Relaxed surfaces of CsAlSe2 (C2/c)

Miller indices refer to the conventional cell with roughly a = 11.0 Å, b = 11.0 Å, c = 16.8 Å, beta = 99.4°. A slab's termination, or an adsorbate's site, needn't be the most stable one. Unless it was free, the lattice is the bulk crystal's, which may come from another functional.

A (001) slab (8 Al, 8 Cs and 16 Se atoms), relaxed in r2SCAN+rVV10:
32
Lattice="7.7874 0 0 0 7.7874 0 0 0 30.2179" pbc="T T F"
Se 2.921 0.005 8.151
Se 6.814 0.002 8.23
Cs 2.921 3.893 8.627
Cs 6.814 3.893 8.664
Al 1.008 0.002 9.613
Al 4.833 0.002 9.613
Se 0.941 1.973 10.976
Se 4.9 1.973 10.976
Se 0.942 5.814 10.971
Se 4.899 5.814 10.971
Al 2.921 1.918 12.289
Al 2.921 5.87 12.285
Cs 6.814 3.9 13.415
Cs 6.814 7.782 13.403
Se 2.921 3.896 13.698
Se 2.92 7.786 13.76
Se 6.814 1.949 16.458
Se 6.814 5.839 16.52
Cs 2.921 1.953 16.815
Cs 2.92 5.835 16.803
Al 6.814 0.03 17.929
Al 6.814 3.864 17.933
Se 1.005 3.92 19.247
Se 4.836 3.92 19.247
Se 1.006 7.761 19.242
Se 4.835 7.761 19.242
Al 0.939 1.945 20.605
Al 4.902 1.945 20.605
Cs 2.92 5.842 21.554
Cs 6.814 5.842 21.591
Se 2.92 1.945 21.988
Se 6.814 1.942 22.067

A (110) slab (16 Al, 16 Cs and 32 Se atoms), relaxed in r2SCAN+rVV10:
64
Lattice="7.7874 0 0 -1.9471 16.6548 0 0 0 33.0611" pbc="T T F"
Se 0.058 5.316 8.305
Se 3.839 5.319 8.303
Al 5.841 4.314 8.816
Cs 1.948 2.493 9.759
Se 5.841 2.264 9.945
Al -0.001 6.321 10.472
Al 3.898 6.326 10.47
Se 1.945 7.715 10.765
Se 5.846 7.742 10.773
Cs 0.001 10.703 11.093
Cs 3.893 10.592 11.206
Cs 3.894 15.679 11.362
Se -0.001 15.884 11.474
Al 5.841 3.44 12.085
Se 0.053 4.715 12.238
Se 3.842 4.717 12.235
Se 1.968 12.961 13.03
Se 5.82 12.958 13.029
Al 0 14.375 13.218
Se 5.841 1.778 13.814
Cs 1.947 1.994 13.777
Cs 1.95 6.848 14.487
Cs 5.838 6.86 14.486
Se 0.003 9.941 14.67
Se 3.892 9.995 14.725
Al 1.918 11.423 14.856
Al 5.871 11.419 14.856
Cs 3.895 15.124 15.324
Se -0.002 15.443 15.405
Al 5.841 2.903 15.97
Se 0.039 4.212 16.07
Se 3.852 4.208 16.069
Se 1.988 12.447 16.992
Se 5.801 12.443 16.991
Al 0 13.751 17.091
Se 5.842 1.212 17.656
Cs 1.945 1.531 17.737
Al -0.031 5.236 18.206
Al 3.923 5.232 18.205
Se 1.948 6.66 18.336
Se 5.837 6.714 18.391
Cs 0.002 9.795 18.575
Cs 3.89 9.806 18.574
Se 0 14.876 19.247
Cs 3.893 14.661 19.284
Al 5.841 2.28 19.843
Se 0.02 3.697 20.032
Se 3.872 3.694 20.031
Se 1.999 11.938 20.826
Se 5.787 11.94 20.823
Al 0 13.214 20.976
Se 5.841 0.77 21.587
Cs 1.946 0.976 21.699
Cs 1.947 6.063 21.855
Cs 5.839 5.952 21.968
Se -0.005 8.913 22.288
Se 3.895 8.94 22.296
Al 1.943 10.329 22.591
Al 5.841 10.334 22.589
Se 0 14.391 23.117
Cs 3.892 14.161 23.302
Al -0.001 12.341 24.246
Se 2.002 11.336 24.758
Se 5.782 11.339 24.756
